Relaxed structures from a DFT study of CHNH adsorbed on Al/Co-terminated CoAl(110)

They can include metastable forms and reference structures, such as a clean host or a free molecule. Learned potentials proposed many of the starting structures, and made any amorphous part.

A slab (Al32CCo32H2N), relaxed in rev-vdW-DF2 with the first 32 atoms held:
68
Lattice="9.8332 0 0 -3.2777 9.2708 0 0 0 22.5" pbc="T T F"
Al 0 0 6
Co 2.458 0 6
Al 4.917 0 6
Co 7.375 0 6
Co -0.819 2.318 6
Al 1.639 2.318 6
Co 4.097 2.318 6
Al 6.555 2.318 6
Al -1.639 4.635 6
Co 0.819 4.635 6
Al 3.278 4.635 6
Co 5.736 4.635 6
Co -2.458 6.953 6
Al 0 6.953 6
Co 2.458 6.953 6
Al 4.917 6.953 6
Co 0.819 1.159 8.007
Al 3.278 1.159 8.007
Co 5.736 1.159 8.007
Al 8.194 1.159 8.007
Al 0 3.477 8.007
Co 2.458 3.477 8.007
Al 4.917 3.477 8.007
Co 7.375 3.477 8.007
Co -0.819 5.794 8.007
Al 1.639 5.794 8.007
Co 4.097 5.794 8.007
Al 6.555 5.794 8.007
Al -1.639 8.112 8.007
Co 0.819 8.112 8.007
Al 3.278 8.112 8.007
Co 5.736 8.112 8.007
Co 7.385 0 10.001
Co -0.8 2.322 10.027
Al 1.635 2.32 10.019
Co 4.085 2.327 10.021
Al 6.56 2.316 10.001
Co 0.814 4.619 10.03
Al 3.273 4.625 10.046
Co 5.727 4.634 10
Al 8.183 4.641 10.019
Co 2.473 6.949 9.987
Al 4.92 6.949 10.018
Co -2.461 6.958 9.993
Al 0.006 6.958 9.989
Co -0.822 9.27 9.99
Al 1.653 9.266 10.016
Al 6.55 9.259 9.999
Co 5.791 1.169 11.935
Co 7.345 3.45 11.928
Co -0.804 5.853 11.909
Co 0.828 8.077 11.928
Co 5.756 8.111 11.939
Co 0.897 1.139 11.986
Co 4.115 5.801 11.954
Al 3.378 1.082 12.089
Co 2.46 3.342 12.058
Al 4.916 3.469 12.149
Al 1.66 5.8 12.06
Al 6.58 5.783 12.129
Al -1.621 8.12 12.148
Al 3.288 8.123 12.131
Al 8.249 1.167 12.153
Al -0.115 3.572 12.222
C 1.648 2.03 13.483
N 1.199 3.334 13.628
H 2.19 1.629 14.359
H 1.461 3.851 14.476

A slab (Al32CCo32H2N), relaxed in rev-vdW-DF2 with the first 32 atoms held:
68
Lattice="9.8332 0 0 -3.2777 9.2708 0 0 0 22.5" pbc="T T F"
Al 0 0 6
Co 2.458 0 6
Al 4.917 0 6
Co 7.375 0 6
Co -0.819 2.318 6
Al 1.639 2.318 6
Co 4.097 2.318 6
Al 6.555 2.318 6
Al -1.639 4.635 6
Co 0.819 4.635 6
Al 3.278 4.635 6
Co 5.736 4.635 6
Co -2.458 6.953 6
Al 0 6.953 6
Co 2.458 6.953 6
Al 4.917 6.953 6
Co 0.819 1.159 8.007
Al 3.278 1.159 8.007
Co 5.736 1.159 8.007
Al 8.194 1.159 8.007
Al 0 3.477 8.007
Co 2.458 3.477 8.007
Al 4.917 3.477 8.007
Co 7.375 3.477 8.007
Co -0.819 5.794 8.007
Al 1.639 5.794 8.007
Co 4.097 5.794 8.007
Al 6.555 5.794 8.007
Al -1.639 8.112 8.007
Co 0.819 8.112 8.007
Al 3.278 8.112 8.007
Co 5.736 8.112 8.007
Al 0.008 0.009 10.047
Co 2.445 0.009 10.022
Co -0.805 2.329 10.031
Al 1.636 2.321 10.019
Co 4.098 2.321 9.99
Al 6.553 2.311 9.989
Co 0.822 4.616 10.027
Al 3.287 4.644 9.999
Co 5.731 4.636 9.993
Al 8.186 4.644 10.019
Al 0.003 6.949 10.001
Co 2.461 6.943 10.001
Co -2.46 6.963 10
Al 4.921 6.951 10.018
Al 1.648 9.26 10.016
Co 4.106 9.259 9.987
Co 5.771 1.163 11.928
Co 7.324 3.443 11.908
Co -0.806 5.833 11.928
Co 4.105 5.777 11.939
Co 0.827 8.057 11.935
Co 2.502 3.411 11.986
Co 5.734 8.092 11.954
Al 3.383 1.091 12.089
Al 8.196 1.138 12.059
Co 0.948 1.205 12.059
Al 4.915 3.458 12.148
Al 6.573 5.775 12.128
Al -1.634 8.116 12.149
Al 3.271 8.099 12.13
Al -0.13 3.556 12.223
Al 1.648 5.741 12.152
C 1.913 2.41 13.484
N 0.534 2.398 13.629
H 2.472 2.034 14.361
H 0.134 1.979 14.477

A slab (Al32CCo32H2N), relaxed in rev-vdW-DF2 with the first 32 atoms held:
68
Lattice="9.8332 0 0 -3.2777 9.2708 0 0 0 22.5" pbc="T T F"
Al 0 0 6
Co 2.458 0 6
Al 4.917 0 6
Co 7.375 0 6
Co -0.819 2.318 6
Al 1.639 2.318 6
Co 4.097 2.318 6
Al 6.555 2.318 6
Al -1.639 4.635 6
Co 0.819 4.635 6
Al 3.278 4.635 6
Co 5.736 4.635 6
Co -2.458 6.953 6
Al 0 6.953 6
Co 2.458 6.953 6
Al 4.917 6.953 6
Co 0.819 1.159 8.007
Al 3.278 1.159 8.007
Co 5.736 1.159 8.007
Al 8.194 1.159 8.007
Al 0 3.477 8.007
Co 2.458 3.477 8.007
Al 4.917 3.477 8.007
Co 7.375 3.477 8.007
Co -0.819 5.794 8.007
Al 1.639 5.794 8.007
Co 4.097 5.794 8.007
Al 6.555 5.794 8.007
Al -1.639 8.112 8.007
Co 0.819 8.112 8.007
Al 3.278 8.112 8.007
Co 5.736 8.112 8.007
Al 9.828 0.002 10.001
Al 1.625 2.323 10.016
Co 4.099 2.319 9.99
Al 6.561 2.329 9.999
Co 9.003 2.317 10.001
Co 0.805 4.64 9.987
Al 3.272 4.631 9.989
Co 5.738 4.631 9.993
Al 8.19 4.639 10.018
Al 4.928 6.948 10.019
Co -2.449 6.955 10.001
Al 0.005 6.964 10.046
Co 2.464 6.97 10.031
Co -0.807 9.262 10.021
Al 1.642 9.269 10.019
Co 4.078 9.267 10.027
Co 0.763 1.149 11.935
Co 2.449 3.512 11.928
Co 7.355 3.479 11.939
Co 4.081 5.736 11.909
Co 5.766 8.139 11.928
Co 5.657 1.179 11.987
Co -0.838 5.787 11.954
Al 3.177 1.236 12.089
Al -0.011 3.466 12.131
Al 4.899 3.469 12.148
Al 1.617 5.789 12.06
Al 6.53 5.806 12.128
Al -1.638 8.119 12.149
Co 0.817 8.248 12.057
Al 8.139 1.151 12.152
Al 3.392 8.017 12.223
C 4.907 0.289 13.483
N 2.078 8.256 13.629
H 4.364 0.691 14.359
H 1.814 7.74 14.477

A slab (Al32CCo32H2N), relaxed in rev-vdW-DF2 with the first 32 atoms held:
68
Lattice="9.8332 0 0 -3.2777 9.2708 0 0 0 22.5" pbc="T T F"
Al 0 0 6
Co 2.458 0 6
Al 4.917 0 6
Co 7.375 0 6
Co -0.819 2.318 6
Al 1.639 2.318 6
Co 4.097 2.318 6
Al 6.555 2.318 6
Al -1.639 4.635 6
Co 0.819 4.635 6
Al 3.278 4.635 6
Co 5.736 4.635 6
Co -2.458 6.953 6
Al 0 6.953 6
Co 2.458 6.953 6
Al 4.917 6.953 6
Co 0.819 1.159 8.007
Al 3.278 1.159 8.007
Co 5.736 1.159 8.007
Al 8.194 1.159 8.007
Al 0 3.477 8.007
Co 2.458 3.477 8.007
Al 4.917 3.477 8.007
Co 7.375 3.477 8.007
Co -0.819 5.794 8.007
Al 1.639 5.794 8.007
Co 4.097 5.794 8.007
Al 6.555 5.794 8.007
Al -1.639 8.112 8.007
Co 0.819 8.112 8.007
Al 3.278 8.112 8.007
Co 5.736 8.112 8.007
Co 2.457 0.001 10
Al 4.917 0.007 10.025
Co 7.373 0 10.002
Co -0.789 2.296 10.029
Al 1.643 2.322 10.025
Co 4.108 2.334 9.98
Al 6.568 2.321 10.014
Co 0.819 4.637 10.002
Co 5.737 4.635 9.999
Al 8.196 4.623 10.014
Al 3.278 4.653 10.006
Al 4.901 6.947 10.006
Co 7.363 6.938 9.98
Al -0.006 6.951 10.025
Co 2.425 6.977 10.026
Al 6.553 9.266 10.025
Co 5.767 1.188 11.94
Co 2.48 3.532 11.922
Co 7.385 3.469 11.946
Co -0.837 5.756 11.939
Co 4.084 5.804 11.942
Co 5.692 8.073 11.923
Co 0.855 1.134 12.008
Al 3.332 1.255 12.022
Al -1.711 8.029 12.023
Co 0.759 8.155 12.041
Al 8.207 1.148 12.141
Al 0.014 3.469 12.141
Al 1.627 5.81 12.143
Al 3.259 8.118 12.143
Al 4.932 3.503 12.159
Al 6.536 5.771 12.159
N 1.95 0.363 13.492
C -0.194 8.83 13.503
H 1.587 0.621 14.417
H 0.163 8.58 14.513
